Relaxed structures from a DFT study of one H2 molecule in borophosphosilicate glass with three B and two P to 14 Si (modelled as Si28B6P4O75)

They can include metastable forms, forms that only their symmetry keeps from distorting, and reference structures, such as a clean host or a free molecule. Many lattices were held, and may come from another functional. Learned potentials proposed many of the starting structures, and made any amorphous part.

A cell of the film with one added H2 (6 B, 2 H, 75 O, 4 P and 28 Si atoms), relaxed in r2SCAN+rVV10:
115
Lattice="11.5217 0.0742 -0.0318 0.0749 11.6752 -0.374 -0.0308 -0.3733 11.58" pbc="T T T"
O 2.034 3.322 0.233
Si 8.523 8.092 0.254
O 3.792 10.418 0.324
O 6.34 11.059 0.259
Si 7.205 0.693 0.404
Si 3.616 3.631 0.388
O 1.875 6.593 0.378
O 4.197 7.694 0.352
Si 0.31 0.72 0.477
O 3.928 5.22 0.522
O 9.196 9.532 0.472
O 11.171 11.269 0.844
P 3.363 6.632 0.879
O 8.639 0.434 1.095
O 9.508 5.089 1.102
O 6.506 1.95 1.172
Si 5.071 10.764 1.225
Si 9.638 10.883 1.216
B 1.176 3.158 1.296
O 0.409 2.04 1.407
O 8.307 7.383 1.701
O 4.122 2.966 1.765
Si 5.292 1.976 2.247
H 1.938 9.38 2.171
O 1.151 4.107 2.274
Si 8.858 5.968 2.294
O 4.694 0.485 2.403
O 3.168 6.637 2.443
O 5.473 9.676 2.358
H 1.612 9.459 2.837
O 9.518 10.701 2.813
O 7.582 5.207 2.939
O 10.047 6.244 3.348
O 5.317 5.509 3.438
O 5.78 2.516 3.702
B 6.618 5.842 3.679
B 5.373 9.776 3.722
Si 3.802 5.898 3.756
Si 1.486 3.961 3.851
O 2.943 4.598 4.129
O 11.409 0.434 4.178
O 1.591 2.395 4.208
Si 10.341 11.024 4.161
O 4.251 10.338 4.264
O 6.96 6.821 4.549
O 6.376 9.348 4.531
O 0.373 4.749 4.705
O 11.033 9.674 4.744
Si 10.588 5.773 4.789
Si 1.006 1.154 5.05
O 3.638 6.942 5.021
O 6.958 0.938 5.172
P 5.804 2.014 5.182
O 4.488 1.196 5.329
Si 7.209 8.208 5.301
O 8.775 8.545 5.259
Si 3.792 11.473 5.297
O 2.161 0.114 5.453
O 9.401 4.947 5.497
O 10.993 7.12 5.597
O 9.284 -0.077 5.684
Si 10.317 8.584 5.711
Si 8.223 0.999 6.242
O 8.852 2.473 6.213
O 5.984 3.051 6.181
O 0.302 1.751 6.37
O 5.327 5.715 6.5
P 4.162 6.59 6.471
Si 9.226 3.946 6.757
O 4.059 11.023 6.815
O 6.834 8.184 6.883
O 4.448 7.988 7.11
O 2.92 6.006 7.233
O 10.465 9.067 7.242
O 1.8 3.649 7.407
Si 0.419 2.849 7.531
O 10.697 3.93 7.475
O 7.641 0.501 7.648
O 8.145 4.603 7.734
B 5.755 8.009 7.685
Si 2.779 4.669 8.177
Si 4.653 11.423 8.261
O 10.938 -0.178 8.523
O 4.163 3.941 8.465
Si 10.298 10.045 8.49
O 6.073 10.669 8.499
O 4.826 1.347 8.603
Si 7.53 11.386 8.664
O 9.455 1.83 8.936
O 0.451 1.977 8.939
O 8.747 10.313 8.861
O 5.832 7.867 9.017
Si 5.011 2.813 9.243
Si 7.579 4.495 9.234
P 10.716 1.188 9.274
O 6.541 3.272 9.364
O 3.617 10.966 9.403
O 2.125 5.121 9.576
O 6.849 5.86 9.685
O 11.146 9.454 9.723
O 0.56 7.229 9.876
B 6.62 7.185 9.899
B 0.719 8.578 9.968
O 8.856 4.28 10.208
O 1.942 9.091 10.269
O 7.341 0.589 10.403
Si 1.089 5.868 10.544
O 4.387 2.664 10.735
Si 2.8 10.402 10.67
O 10.848 0.856 10.773
O 11.368 4.955 10.817
O 9.502 6.752 11.003
O 7.138 7.862 10.97
Si 9.795 5.158 11.155
O 1.72 -0.098 11.529

A cell of the film with one added H2 (6 B, 2 H, 75 O, 4 P and 28 Si atoms), relaxed in r2SCAN+rVV10:
115
Lattice="11.5217 0.0742 -0.0318 0.0749 11.6752 -0.374 -0.0308 -0.3733 11.58" pbc="T T T"
O 6.271 11.267 0.09
O 2.041 3.293 0.235
Si 8.41 8.138 0.23
O 3.793 10.464 0.289
Si 0.261 0.694 0.434
Si 7.217 0.846 0.358
Si 3.6 3.711 0.362
O 3.832 5.323 0.354
O 1.768 6.654 0.373
O 9.071 9.591 0.408
O 4.058 7.781 0.717
O 11.106 11.256 0.809
P 3.217 6.625 0.964
O 8.595 0.495 1.122
O 6.543 2.107 1.147
O 9.355 5.139 1.114
Si 5.07 10.958 1.126
Si 9.566 10.903 1.19
B 1.168 3.116 1.282
O 0.384 2.009 1.365
O 8.216 7.462 1.698
O 4.182 3.211 1.776
O 4.604 0.688 2.242
Si 5.305 2.141 2.2
O 1.136 4.053 2.27
Si 8.751 6.047 2.311
O 5.692 10.007 2.281
O 2.926 6.339 2.482
H 4.614 8.105 2.836
O 9.472 10.661 2.781
O 7.476 5.317 2.987
O 9.968 6.29 3.344
O 5.203 5.457 3.499
H 4.472 8.11 3.567
B 5.53 10 3.643
O 5.795 2.573 3.685
B 6.475 5.907 3.712
Si 3.673 5.766 3.821
Si 1.413 3.877 3.854
Si 10.278 10.95 4.147
O 11.384 0.324 4.201
O 1.476 2.307 4.169
O 2.878 4.439 4.241
O 4.382 10.523 4.179
O 6.718 6.947 4.54
O 6.515 9.531 4.457
O 0.289 4.705 4.653
O 10.945 9.594 4.733
Si 10.526 5.753 4.761
Si 0.971 1.07 5.056
O 3.449 6.822 5.071
O 6.886 0.956 5.163
P 5.79 2.094 5.169
O 4.431 1.347 5.349
Si 7.131 8.297 5.285
O 8.725 8.425 5.323
O 9.278 11.545 5.271
O 2.182 0.087 5.449
O 9.332 4.918 5.446
Si 3.762 -0.118 5.646
O 10.961 7.061 5.621
Si 10.27 8.518 5.737
Si 8.177 0.978 6.203
O 8.841 2.438 6.159
O 6.029 3.135 6.152
O 0.288 1.678 6.382
P 4.035 6.582 6.514
O 5.224 5.741 6.572
Si 9.195 3.913 6.708
O 6.678 8.325 6.844
O 4.15 11.054 6.768
O 4.309 8.018 7.072
O 2.819 6.03 7.336
O 10.435 9.043 7.254
O 1.769 3.627 7.379
O 10.676 3.904 7.404
Si 0.393 2.819 7.503
O 7.602 0.507 7.619
B 5.618 8.066 7.645
O 8.136 4.58 7.698
Si 2.686 4.654 8.214
O 10.932 -0.18 8.49
O 4.086 3.962 8.508
Si 10.285 10.051 8.483
Si 4.575 -0.227 8.629
O 4.776 1.378 8.604
O 6.072 10.738 8.578
O 9.447 1.835 8.866
O 0.432 1.981 8.934
O 8.741 10.353 8.861
Si 7.463 -0.227 9.043
O 5.715 7.897 8.977
P 10.695 1.186 9.238
Si 4.968 2.839 9.248
Si 7.538 4.525 9.184
O 6.491 3.315 9.327
O 3.566 10.948 9.339
O 1.983 5.052 9.604
O 6.823 5.916 9.577
O 11.151 9.482 9.716
O 0.499 7.23 9.847
B 6.542 7.222 9.833
B 0.703 8.575 9.953
O 8.78 4.307 10.201
O 1.942 9.05 10.26
O 7.426 0.725 10.364
Si 0.985 5.872 10.554
Si 2.778 10.39 10.631
O 10.79 0.848 10.74
O 4.394 2.678 10.757
O 11.261 4.986 10.873
O 7.023 7.878 10.937
O 9.396 6.788 10.998
Si 9.682 5.195 11.174
O 1.661 -0.134 11.471

A cell of the film with one added H2 (6 B, 2 H, 75 O, 4 P and 28 Si atoms), relaxed in r2SCAN+rVV10:
115
Lattice="11.4951 -0.2187 0.25 -0.2227 11.9696 -0.2084 0.2532 -0.2089 11.893" pbc="T T T"
B 1.714 1.517 0.134
O 1.961 2.85 0.337
O 4.752 7.107 0.279
O 6.511 5.236 0.522
O 3.909 4.627 0.641
O 5.24 9.612 0.932
O 11.286 10.06 0.863
Si 5.046 5.714 1.034
O 1.036 0.77 1.06
O 4.567 1.4 1.123
O 8.592 3.708 1.181
Si 2.715 3.804 1.393
Si 0.617 11.312 1.566
O 2.037 10.704 2.035
O 1.715 4.82 2.118
B 4.427 2.035 2.346
O 6.374 11.6 2.296
Si 5.678 10.152 2.384
O 7.864 1.749 2.507
O 3.426 2.911 2.555
P 8.476 3.184 2.631
O 5.073 5.926 2.625
O 9.998 2.847 2.91
O 6.756 9.167 3.109
O 11.176 11.223 3.118
Si 6.691 0.983 3.339
O 5.321 1.819 3.341
O 4.361 10.367 3.268
Si 2.792 10.639 3.474
O 8.638 10.56 3.532
O 7.781 4.034 3.583
Si 1.467 5.414 3.591
O 1.937 6.96 3.603
B 7.978 9.358 3.709
O 0.573 2.389 3.899
O 11.38 5.171 4.132
Si 9.944 11.317 4.117
Si 5.159 6.32 4.187
P 10.63 2.287 4.271
O 2.774 0.108 4.397
O 4.302 7.683 4.445
O 2.241 9.415 4.372
O 9.838 0.958 4.535
O 8.543 8.378 4.473
O 6.66 6.57 4.65
Si 2.708 7.901 4.662
O 2.236 4.627 4.777
O 7.086 0.811 4.913
O 4.554 5.132 5.092
O 9.14 5.865 5.166
O 10.054 3.282 5.341
Si 8.053 7.035 5.262
Si 10.398 4.916 5.371
B 3.404 4.522 5.484
O 10.277 10.691 5.561
B 2.736 0.373 5.739
O 2.192 1.514 6.245
O 2.327 7.466 6.168
P 6.311 0.835 6.285
O 5.099 1.632 6.321
O 5.837 11.277 6.328
O 2.924 11.335 6.373
O 3.409 3.847 6.665
O 11.084 5.227 6.787
O 7.911 7.406 6.829
O 8.066 10.18 7.026
Si 9.598 10.725 7.024
O 7.405 1.249 7.316
Si 2.409 2.736 7.277
Si 6.509 10.324 7.465
O 0.963 3.422 7.568
O 5.614 8.999 7.589
O 9.826 0.317 7.7
B 2.595 11.364 7.689
Si 0.382 4.898 7.843
Si 2.173 7.36 7.768
O 10.464 9.779 7.99
O 1.299 11.124 8.054
O 1.575 5.926 8.183
O 1.133 8.505 8.222
Si 8.714 1.323 8.3
H 5.802 3.707 8.281
Si 7.773 6.842 8.326
O 9.157 2.852 8.377
O 8.412 5.371 8.374
O 3.616 7.538 8.471
Si 0.387 9.888 8.495
O 3.511 11.708 8.637
O 2.962 2.237 8.717
O 6.201 6.773 8.757
Si 5.119 7.991 8.778
O 6.429 11.027 8.902
H 5.852 3.578 9.014
Si 9.226 4.249 9.192
O 10.789 4.641 9.303
O 8.551 7.868 9.33
Si 3.47 1.089 9.716
O 8.39 0.808 9.806
O 0.064 10.035 10.084
Si 7.364 11.469 10.13
O 5.2 8.69 10.25
O 4.86 1.509 10.405
O 8.346 10.251 10.534
O 8.54 4.127 10.636
Si 8.543 8.651 10.746
O 2.373 0.725 10.863
O 0.888 7.957 11.343
O 6.646 -0.069 11.568
O 7.356 8.042 11.649
O 9.934 8.426 11.56
P 11.453 8.85 11.566
Si 5.764 1.283 11.711
Si 5.742 8.253 11.721
O 6.778 2.517 11.821
Si 7.695 3.814 11.948

A cell of the film with one added H2 (6 B, 2 H, 75 O, 4 P and 28 Si atoms), relaxed in r2SCAN+rVV10:
115
Lattice="11.4951 -0.2187 0.25 -0.2227 11.9696 -0.2084 0.2532 -0.2089 11.893" pbc="T T T"
B 1.711 1.519 0.133
O 1.951 2.854 0.337
O 4.747 7.109 0.282
O 6.506 5.238 0.537
O 3.903 4.629 0.64
O 5.24 9.615 0.931
O 11.277 10.056 0.87
Si 5.039 5.716 1.04
O 1.025 0.771 1.053
O 4.565 1.416 1.115
O 8.597 3.718 1.188
Si 2.708 3.807 1.393
Si 0.608 11.316 1.566
O 2.029 10.712 2.036
O 1.709 4.824 2.118
B 4.424 2.044 2.341
O 6.368 11.607 2.298
Si 5.673 10.159 2.384
O 7.865 1.753 2.509
O 3.418 2.912 2.554
P 8.479 3.188 2.636
O 5.055 5.928 2.631
O 9.999 2.849 2.915
O 6.75 9.174 3.11
O 11.169 11.231 3.118
Si 6.688 0.992 3.339
O 5.319 1.829 3.335
O 4.354 10.372 3.265
Si 2.786 10.645 3.475
O 8.632 10.566 3.537
O 7.782 4.035 3.589
Si 1.463 5.418 3.591
O 1.934 6.963 3.604
B 7.972 9.364 3.712
O 0.571 2.39 3.911
O 11.377 5.175 4.134
Si 9.939 11.323 4.12
Si 5.15 6.324 4.191
P 10.628 2.291 4.279
O 2.77 0.111 4.403
O 2.234 9.419 4.37
O 9.833 0.962 4.543
O 4.296 7.688 4.452
O 8.535 8.384 4.477
O 6.655 6.573 4.643
Si 2.701 7.906 4.664
O 2.233 4.631 4.776
O 7.08 0.823 4.914
O 4.549 5.138 5.1
O 9.136 5.871 5.163
O 10.049 3.288 5.346
Si 8.045 7.038 5.261
Si 10.393 4.922 5.372
B 3.399 4.524 5.488
O 10.274 10.693 5.563
B 2.734 0.372 5.746
O 2.317 7.473 6.169
P 6.306 0.837 6.286
O 2.185 1.508 6.258
O 5.086 1.621 6.325
O 5.845 11.275 6.323
O 2.923 11.33 6.375
O 3.4 3.846 6.667
O 11.077 5.236 6.788
O 7.9 7.402 6.829
O 8.068 10.178 7.035
Si 9.598 10.73 7.027
O 7.394 1.26 7.322
Si 2.399 2.738 7.28
Si 6.509 10.323 7.465
O 0.951 3.425 7.566
O 5.614 8.998 7.589
O 9.82 0.325 7.696
B 2.602 11.369 7.695
Si 0.376 4.903 7.842
Si 2.166 7.364 7.769
O 10.467 9.793 7.997
O 1.312 11.122 8.07
O 1.572 5.927 8.183
O 1.122 8.504 8.228
Si 8.708 1.326 8.302
Si 7.763 6.84 8.326
O 9.147 2.855 8.388
O 8.399 5.367 8.377
O 3.609 7.546 8.471
Si 0.389 9.893 8.503
O 3.522 11.729 8.633
O 2.948 2.251 8.726
O 6.19 6.769 8.758
Si 5.114 7.992 8.778
O 6.421 11.026 8.9
Si 9.222 4.254 9.199
O 10.785 4.651 9.304
O 8.541 7.868 9.329
Si 3.476 1.104 9.717
O 8.386 0.803 9.806
O 0.063 10.039 10.092
Si 7.355 11.467 10.13
O 5.198 8.689 10.251
O 4.87 1.54 10.394
O 8.334 10.249 10.538
O 8.537 4.147 10.645
Si 8.536 8.649 10.747
O 2.393 0.725 10.871
H 10.923 1.647 10.92
H 11.271 2.307 10.945
O 0.88 7.955 11.347
O 6.633 -0.064 11.563
O 9.928 8.426 11.558
P 11.447 8.849 11.57
Si 5.766 1.297 11.705
O 7.351 8.036 11.651
Si 5.738 8.253 11.723
O 6.791 2.518 11.826
Si 7.697 3.823 11.957

A cell of the film with one added H2 (6 B, 2 H, 75 O, 4 P and 28 Si atoms), relaxed in r2SCAN+rVV10:
115
Lattice="11.4951 -0.2187 0.25 -0.2227 11.9696 -0.2084 0.2532 -0.2089 11.893" pbc="T T T"
B 1.728 1.529 0.125
O 1.969 2.867 0.301
O 4.748 7.116 0.286
O 6.511 5.244 0.521
O 3.91 4.638 0.642
O 11.251 10.13 0.836
O 5.238 9.624 0.923
Si 5.048 5.722 1.038
O 1.056 0.801 1.068
O 4.565 1.404 1.112
O 8.588 3.721 1.195
Si 2.71 3.81 1.377
Si 0.601 11.342 1.563
O 2.003 10.697 2.035
O 1.701 4.814 2.107
B 4.416 2.037 2.334
O 6.359 11.61 2.3
Si 5.664 10.161 2.379
O 7.853 1.759 2.514
O 3.409 2.906 2.538
P 8.468 3.193 2.643
O 5.076 5.93 2.63
H 11.228 7.863 2.583
O 9.988 2.853 2.923
H 10.714 8.044 3.092
O 6.742 9.178 3.108
O 11.153 11.265 3.107
Si 6.676 0.994 3.342
O 5.304 1.826 3.336
O 4.339 10.367 3.252
Si 2.77 10.63 3.468
O 8.623 10.573 3.532
O 7.772 4.04 3.597
Si 1.476 5.4 3.587
O 1.97 6.937 3.596
B 7.96 9.374 3.714
O 0.558 2.39 3.92
O 11.392 5.17 4.14
Si 9.928 11.334 4.115
Si 5.162 6.322 4.192
P 10.616 2.296 4.288
O 2.753 0.096 4.398
O 2.232 9.4 4.367
O 4.313 7.689 4.455
O 8.52 8.401 4.491
O 9.817 0.971 4.555
O 6.665 6.566 4.654
Si 2.715 7.892 4.66
O 2.243 4.603 4.766
O 7.071 0.823 4.915
O 4.553 5.136 5.095
O 9.157 5.893 5.155
Si 8.051 7.044 5.268
O 10.042 3.299 5.351
Si 10.402 4.93 5.375
B 3.408 4.513 5.482
O 10.273 10.693 5.55
B 2.727 0.36 5.74
O 2.327 7.452 6.163
P 6.307 0.834 6.292
O 2.189 1.501 6.252
O 5.089 1.62 6.341
O 5.846 11.271 6.326
O 2.923 11.321 6.37
O 3.411 3.838 6.663
O 11.083 5.238 6.794
O 7.913 7.398 6.838
O 8.071 10.173 7.029
Si 9.602 10.721 7.016
O 7.404 1.252 7.32
Si 2.407 2.73 7.273
Si 6.514 10.318 7.465
O 0.959 3.418 7.557
O 5.621 8.992 7.588
O 9.828 0.312 7.696
B 2.604 11.358 7.689
Si 0.384 4.894 7.843
Si 2.177 7.348 7.763
O 10.475 9.772 7.971
O 1.313 11.109 8.065
O 1.583 5.915 8.186
O 1.135 8.489 8.221
Si 8.717 1.318 8.3
Si 7.775 6.834 8.335
O 9.16 2.846 8.384
O 8.408 5.36 8.383
O 3.62 7.532 8.464
Si 0.392 9.875 8.488
O 3.524 11.716 8.628
O 2.954 2.241 8.719
O 6.202 6.766 8.765
Si 5.122 7.986 8.777
O 6.431 11.022 8.9
Si 9.232 4.243 9.199
O 10.795 4.636 9.306
O 8.555 7.859 9.339
Si 3.48 1.093 9.71
O 8.396 0.801 9.806
O 0.051 10.018 10.071
Si 7.365 11.466 10.13
O 5.198 8.688 10.248
O 4.873 1.526 10.391
O 8.344 10.247 10.536
O 8.548 4.125 10.645
Si 8.542 8.647 10.753
O 2.393 0.718 10.864
O 0.892 7.995 11.411
O 6.644 -0.065 11.562
O 9.93 8.426 11.572
P 11.442 8.873 11.581
Si 5.768 1.291 11.703
O 7.351 8.041 11.653
Si 5.738 8.258 11.721
O 6.784 2.52 11.83
Si 7.697 3.82 11.955

A cell of the film with one added H2 (6 B, 2 H, 75 O, 4 P and 28 Si atoms), relaxed in r2SCAN+rVV10:
115
Lattice="11.4951 -0.2187 0.25 -0.2227 11.9696 -0.2084 0.2532 -0.2089 11.893" pbc="T T T"
B 1.715 1.519 0.129
O 1.954 2.852 0.34
O 4.75 7.104 0.265
O 6.511 5.233 0.517
O 3.906 4.627 0.64
O 5.232 9.608 0.939
O 11.279 10.051 0.873
O 1.027 0.766 1.043
Si 5.046 5.715 1.026
O 4.551 1.397 1.119
O 8.601 3.713 1.19
Si 2.71 3.807 1.393
Si 0.609 11.316 1.564
O 2.031 10.715 2.036
O 1.71 4.822 2.119
B 4.423 2.038 2.341
O 6.371 11.605 2.295
Si 5.673 10.157 2.387
O 7.874 1.748 2.517
O 3.422 2.913 2.554
P 8.485 3.184 2.638
O 5.072 5.94 2.615
O 10.005 2.848 2.918
O 6.75 9.174 3.116
O 11.168 11.235 3.115
Si 6.69 0.988 3.339
O 5.326 1.831 3.329
O 4.356 10.378 3.27
Si 2.786 10.645 3.475
O 8.633 10.566 3.544
O 7.787 4.035 3.587
Si 1.46 5.416 3.592
O 1.939 6.957 3.606
B 7.971 9.365 3.72
O 0.575 2.387 3.914
O 11.373 5.179 4.132
Si 9.942 11.323 4.122
Si 5.151 6.332 4.177
P 10.632 2.289 4.283
O 2.77 0.109 4.407
O 4.301 7.699 4.437
O 2.231 9.416 4.365
O 9.835 0.963 4.547
O 8.532 8.385 4.487
O 6.654 6.572 4.641
Si 2.706 7.906 4.66
O 2.215 4.623 4.782
O 7.076 0.82 4.917
O 4.529 5.149 5.071
O 9.136 5.871 5.162
O 10.053 3.288 5.347
Si 8.041 7.035 5.266
Si 10.393 4.924 5.373
B 3.393 4.524 5.476
O 10.284 10.695 5.564
B 2.736 0.363 5.751
H 7.122 3.993 5.95
O 2.332 7.473 6.168
P 6.296 0.817 6.285
O 2.192 1.5 6.268
O 5.065 1.584 6.321
O 5.85 11.252 6.315
O 2.914 11.313 6.377
H 6.746 3.957 6.593
O 3.417 3.843 6.653
O 11.074 5.238 6.791
O 7.895 7.39 6.834
O 8.076 10.163 7.026
Si 9.601 10.728 7.025
O 7.374 1.242 7.329
Si 2.412 2.74 7.274
O 0.963 3.427 7.55
Si 6.518 10.307 7.461
O 5.619 8.986 7.59
O 9.807 0.321 7.695
B 2.606 11.371 7.699
Si 0.38 4.899 7.839
Si 2.171 7.363 7.767
O 10.476 9.798 7.998
O 1.32 11.128 8.093
O 1.571 5.928 8.18
O 1.13 8.507 8.222
Si 8.694 1.325 8.299
Si 7.764 6.844 8.338
O 9.136 2.854 8.37
O 8.416 5.382 8.411
O 3.611 7.54 8.477
Si 0.395 9.894 8.507
O 3.534 11.746 8.624
O 2.961 2.27 8.726
O 6.192 6.764 8.772
Si 5.116 7.987 8.784
O 6.437 11.014 8.895
Si 9.228 4.242 9.201
O 10.794 4.624 9.304
O 8.534 7.89 9.328
Si 3.482 1.117 9.713
O 8.377 0.814 9.809
O 0.066 10.03 10.095
Si 7.357 11.47 10.13
O 5.198 8.696 10.252
O 4.871 1.55 10.4
O 8.345 10.262 10.549
O 8.543 4.102 10.644
Si 8.538 8.66 10.751
O 2.393 0.733 10.861
O 0.88 7.948 11.354
O 6.623 -0.073 11.557
O 9.928 8.422 11.561
P 11.448 8.843 11.574
Si 5.758 1.288 11.713
O 7.352 8.048 11.655
Si 5.737 8.256 11.722
O 6.786 2.505 11.86
Si 7.699 3.808 11.959

A cell of the film with one added H2 (6 B, 2 H, 75 O, 4 P and 28 Si atoms), relaxed in r2SCAN+rVV10:
115
Lattice="11.4951 -0.2187 0.25 -0.2227 11.9696 -0.2084 0.2532 -0.2089 11.893" pbc="T T T"
B 1.715 1.566 0.121
O 1.949 2.9 0.33
O 4.749 7.151 0.264
O 6.501 5.27 0.499
O 3.902 4.673 0.631
O 5.237 9.652 0.933
O 11.287 10.097 0.863
O 1.034 0.812 1.039
Si 5.044 5.757 1.019
O 4.555 1.442 1.106
O 8.597 3.76 1.179
Si 2.708 3.851 1.384
Si 0.616 11.36 1.557
H 8.945 6.902 1.883
O 2.037 10.756 2.03
O 1.712 4.869 2.112
H 8.408 6.501 2.209
B 4.423 2.081 2.329
O 6.376 11.651 2.282
Si 5.678 10.204 2.38
O 7.875 1.797 2.509
O 3.421 2.953 2.542
P 8.482 3.235 2.629
O 5.082 5.973 2.609
O 10.004 2.901 2.908
O 6.755 9.223 3.112
O 11.175 11.281 3.107
Si 6.692 1.033 3.328
O 5.326 1.873 3.318
O 4.363 10.428 3.264
O 8.639 10.616 3.527
Si 2.793 10.693 3.469
O 7.784 4.086 3.578
Si 1.467 5.465 3.584
O 1.936 7.011 3.594
B 7.975 9.418 3.716
O 0.576 2.444 3.903
O 11.381 5.224 4.127
Si 9.946 11.373 4.111
Si 5.162 6.369 4.171
P 10.632 2.342 4.272
O 2.771 0.158 4.395
O 4.303 7.731 4.428
O 2.244 9.464 4.362
O 9.841 1.013 4.535
O 8.533 8.45 4.498
O 6.664 6.624 4.63
Si 2.711 7.95 4.652
O 2.238 4.681 4.769
O 7.08 0.86 4.904
O 4.558 5.182 5.075
O 9.141 5.926 5.157
O 10.052 3.339 5.338
Si 8.048 7.091 5.261
Si 10.395 4.974 5.364
B 3.409 4.573 5.473
O 10.283 10.741 5.552
B 2.734 0.419 5.738
O 2.192 1.559 6.249
O 2.335 7.516 6.159
P 6.301 0.873 6.274
O 5.079 1.654 6.307
O 5.843 11.311 6.312
O 2.911 11.373 6.368
O 3.415 3.897 6.653
O 11.078 5.286 6.782
O 7.895 7.44 6.831
O 8.07 10.216 7.016
Si 9.599 10.771 7.013
O 7.385 1.301 7.312
Si 2.411 2.791 7.267
Si 6.513 10.359 7.452
O 0.963 3.478 7.551
O 5.617 9.036 7.581
O 9.813 0.364 7.684
B 2.598 11.42 7.688
Si 0.379 4.95 7.833
Si 2.172 7.412 7.759
O 10.47 9.837 7.986
O 1.308 11.181 8.074
O 1.569 5.981 8.176
O 1.134 8.56 8.209
Si 8.701 1.367 8.289
Si 7.763 6.88 8.329
O 9.15 2.894 8.365
O 8.398 5.407 8.38
O 3.612 7.589 8.469
Si 0.391 9.942 8.494
O 2.961 2.308 8.713
O 3.747 -0.188 8.827
O 6.192 6.812 8.764
Si 5.116 8.036 8.776
O 6.43 11.066 8.885
Si 9.225 4.288 9.187
O 10.787 4.683 9.294
O 8.546 7.909 9.327
Si 3.48 1.157 9.704
O 8.381 0.852 9.797
O 0.063 10.079 10.083
Si 7.358 11.51 10.118
O 5.199 8.741 10.246
O 4.873 1.585 10.388
O 8.343 10.296 10.526
O 8.542 4.154 10.631
Si 8.54 8.696 10.742
O 2.391 0.779 10.853
O 0.883 7.996 11.336
O 6.628 -0.034 11.549
O 7.353 8.09 11.646
O 9.93 8.471 11.556
P 11.451 8.892 11.562
Si 5.762 1.327 11.7
Si 5.739 8.3 11.717
O 6.793 2.543 11.839
Si 7.698 3.85 11.945

A cell of the film with one added H2 (6 B, 2 H, 75 O, 4 P and 28 Si atoms), relaxed in r2SCAN+rVV10:
115
Lattice="11.4951 -0.2187 0.25 -0.2227 11.9696 -0.2084 0.2532 -0.2089 11.893" pbc="T T T"
B 1.715 1.465 0.155
O 4.735 7.062 0.304
O 1.944 2.803 0.35
O 6.493 5.187 0.53
H 9.654 0.058 0.559
H 9.599 0.786 0.705
O 3.891 4.582 0.658
O 11.29 10.004 0.883
O 5.229 9.566 0.957
O 1.059 0.713 1.09
O 4.55 1.347 1.138
Si 5.032 5.665 1.052
O 8.574 3.669 1.21
Si 2.696 3.757 1.407
Si 0.618 11.256 1.59
O 1.698 4.772 2.136
O 2.032 10.637 2.063
O 6.37 11.553 2.322
B 4.402 1.979 2.362
Si 5.67 10.105 2.409
O 7.824 1.727 2.545
O 3.405 2.859 2.567
O 5.067 5.87 2.643
P 8.453 3.153 2.663
O 9.972 2.798 2.934
O 6.745 9.115 3.13
O 11.169 11.172 3.135
O 4.356 10.322 3.298
Si 6.664 0.937 3.367
O 5.283 1.751 3.367
O 8.632 10.502 3.546
Si 2.785 10.584 3.503
O 7.77 4.016 3.611
Si 1.45 5.361 3.611
O 1.92 6.907 3.628
B 7.968 9.304 3.73
O 0.554 2.339 3.911
Si 9.935 11.263 4.131
O 11.364 5.117 4.153
Si 5.148 6.263 4.205
P 10.611 2.235 4.29
O 2.757 0.053 4.421
O 2.236 9.36 4.402
O 4.29 7.626 4.461
O 8.528 8.326 4.502
O 9.823 0.903 4.551
O 6.647 6.517 4.675
Si 2.698 7.844 4.686
O 2.22 4.572 4.794
O 7.064 0.769 4.94
O 4.539 5.075 5.105
O 9.13 5.816 5.194
Si 8.038 6.981 5.289
O 10.038 3.227 5.364
Si 10.384 4.862 5.394
B 3.389 4.467 5.502
O 10.264 10.636 5.576
B 2.72 0.321 5.762
O 2.323 7.406 6.193
P 6.287 0.781 6.311
O 2.173 1.461 6.267
O 5.828 11.219 6.345
O 5.067 1.565 6.35
O 2.908 11.283 6.396
O 3.394 3.796 6.684
O 11.073 5.173 6.808
O 7.893 7.347 6.857
O 8.053 10.12 7.046
Si 9.583 10.671 7.039
O 7.375 1.206 7.345
Si 2.395 2.684 7.296
Si 6.496 10.266 7.484
O 0.95 3.37 7.593
O 5.602 8.942 7.612
O 9.803 0.265 7.707
B 2.585 11.315 7.714
Si 2.16 7.308 7.792
Si 0.369 4.846 7.866
O 10.453 9.733 8.009
O 1.29 11.077 8.085
O 1.558 5.877 8.21
O 1.12 8.458 8.237
Si 8.695 1.269 8.317
O 9.144 2.795 8.396
O 8.384 5.305 8.399
Si 7.755 6.781 8.353
O 3.6 7.489 8.501
Si 0.375 9.84 8.516
O 2.952 2.188 8.736
O 3.506 11.66 8.657
O 6.183 6.717 8.787
Si 5.105 7.938 8.804
O 6.413 10.975 8.917
Si 9.212 4.191 9.213
O 10.773 4.589 9.324
O 8.542 7.799 9.36
Si 3.467 1.042 9.734
O 8.376 0.752 9.823
O 0.048 9.982 10.105
Si 7.349 11.414 10.147
O 5.19 8.642 10.275
O 4.859 1.472 10.416
O 8.325 10.19 10.543
O 8.528 4.063 10.658
Si 8.529 8.593 10.77
O 2.377 0.674 10.884
O 0.868 7.896 11.354
O 6.628 -0.124 11.584
O 9.918 8.383 11.591
P 11.441 8.796 11.586
Si 5.753 1.232 11.729
O 7.342 7.989 11.677
Si 5.728 8.206 11.747
O 6.771 2.459 11.857
Si 7.681 3.762 11.97
